Relaxed structures: Zn0.3125Cd0.6875Se/Cd0.75Mg0.25S0.6875Se0.125Te0.1875 on InP(001)

Each layer is strained to the substrate's lattice, and an alloy is one quasirandom cell.

Bulk Cd0.75Mg0.25S0.6875Se0.125Te0.1875, strained in its (001) plane (12 Cd, 4 Mg, 11 S, 2 Se and 3 Te atoms), relaxed in r2SCAN+rVV10:
32
Lattice="8.3226 0 0 0 8.3226 0 0 0 12.1507" pbc="T T T"
Cd 4.224 4.08 0.518
Cd 8.262 4.149 0.472
Cd 8.289 0.012 0.846
Cd 4.192 0.059 0.919
S 2.059 0.014 2.312
Te 2.069 4.159 2.25
S 6.263 0.016 2.407
Te 6.257 4.166 2.392
Mg 6.243 1.906 3.933
Cd 2.059 1.968 3.94
Cd 2.07 6.368 3.933
Mg 6.244 6.438 3.927
S 4.219 1.993 5.301
S 8.245 2.054 5.339
S 4.228 6.337 5.315
S 8.247 6.288 5.352
Mg 8.202 4.162 6.597
Cd 4.292 4.161 6.656
Cd 4.171 0.01 6.908
Cd 8.308 0.022 6.882
S 2.069 0.022 8.313
Te 2.042 4.15 8.275
Se 6.328 4.066 8.342
S 6.248 0.067 8.363
Cd 6.305 6.287 9.767
Mg 6.244 1.973 9.885
Cd 2.024 6.385 9.91
Cd 2.079 1.947 9.972
S 4.244 1.946 11.32
S 8.239 1.965 11.328
Se 4.206 6.351 11.365
S 8.283 6.352 11.374

A superlattice of the two layers (33 Cd, 6 Mg, 17 S, 26 Se, 5 Te and 9 Zn atoms), relaxed in r2SCAN:
96
Lattice="8.3226 0 0 0 8.3226 0 0 0 36.4584" pbc="T T T"
Zn 8.273 4.145 0.641
Cd 4.225 4.156 0.576
Zn 4.202 0.023 0.699
Zn 8.283 0.014 0.724
Se 2.088 0.004 1.971
Se 1.992 4.173 1.973
Se 6.236 0.09 2.135
Se 6.341 4.068 2.163
Cd 2.078 2.087 3.574
Zn 6.267 2.066 3.608
Cd 2.067 6.254 3.58
Cd 6.251 6.25 3.666
Se 4.265 2.09 5.06
Se 8.235 2.076 5.081
Se 0.035 6.23 5.242
Se 4.122 6.234 5.224
Cd 0.02 0.047 6.759
Cd 4.13 0.057 6.759
Cd 0.022 4.097 6.782
Cd 4.135 4.105 6.777
Se 6.244 0.006 8.324
Se 2.064 0.113 8.426
Se 6.24 4.159 8.353
Se 2.078 4.033 8.453
Zn 2.053 2.059 9.932
Cd 6.274 2.07 9.946
Cd 2.049 6.245 9.928
Cd 6.273 6.257 9.933
Se 4.052 1.988 11.363
Se 0.11 2.096 11.47
Se 4.169 6.331 11.5
Se 8.313 6.224 11.604
Zn 0.016 0.038 12.863
Zn 4.155 0.043 12.855
Zn 0.004 4.12 12.928
Cd 4.165 4.112 12.926
Se 2.087 0.017 14.192
Se 6.244 0.134 14.206
Se 6.355 4.032 14.412
Se 1.971 4.159 14.378
Zn 6.27 2.002 15.823
Cd 6.261 6.318 15.768
Cd 2.067 2.02 15.904
Cd 2.065 6.319 15.874
Se 4.301 1.971 17.314
Se 8.19 1.957 17.358
Se 4.195 6.343 17.41
Se 8.29 6.355 17.449
Cd 4.25 4.13 18.801
Cd 8.229 4.133 18.817
Cd 4.193 0.024 19.162
Cd 8.29 0.022 19.197
Te 2.083 4.154 20.542
S 2.085 0.015 20.621
S 6.235 0.012 20.72
Te 6.233 4.173 20.736
Cd 2.072 6.359 22.241
Mg 6.237 1.896 22.253
Cd 2.075 1.975 22.254
Mg 6.243 6.451 22.261
S 4.225 1.992 23.636
S 8.246 2.053 23.65
S 4.225 6.341 23.644
S 8.248 6.29 23.675
Mg 8.178 4.16 24.915
Cd 4.276 4.164 24.99
Cd 4.169 0.01 25.249
Cd 8.308 0.027 25.217
Te 2.021 4.149 26.601
S 2.067 0.023 26.663
S 6.25 0.074 26.712
Se 6.319 4.074 26.673
Cd 6.3 6.288 28.12
Mg 6.246 1.99 28.224
Cd 2.085 1.958 28.319
Cd 2.025 6.374 28.255
S 4.252 1.958 29.678
S 8.237 1.982 29.675
Se 4.203 6.341 29.728
S 8.283 6.338 29.725
Cd 8.267 4.149 31.009
Cd 4.22 4.079 31.061
Cd 8.286 0.013 31.331
Cd 4.204 0.06 31.432
S 2.05 0.008 32.805
Te 2.067 4.167 32.804
S 6.285 0.015 32.925
Te 6.26 4.163 32.935
Cd 2.03 1.944 34.455
Mg 6.279 1.897 34.463
Cd 2.038 6.395 34.475
Mg 6.27 6.442 34.457
S 4.219 1.914 35.782
S 4.232 6.422 35.814
S 8.255 2.035 35.918
S 8.238 6.292 35.936
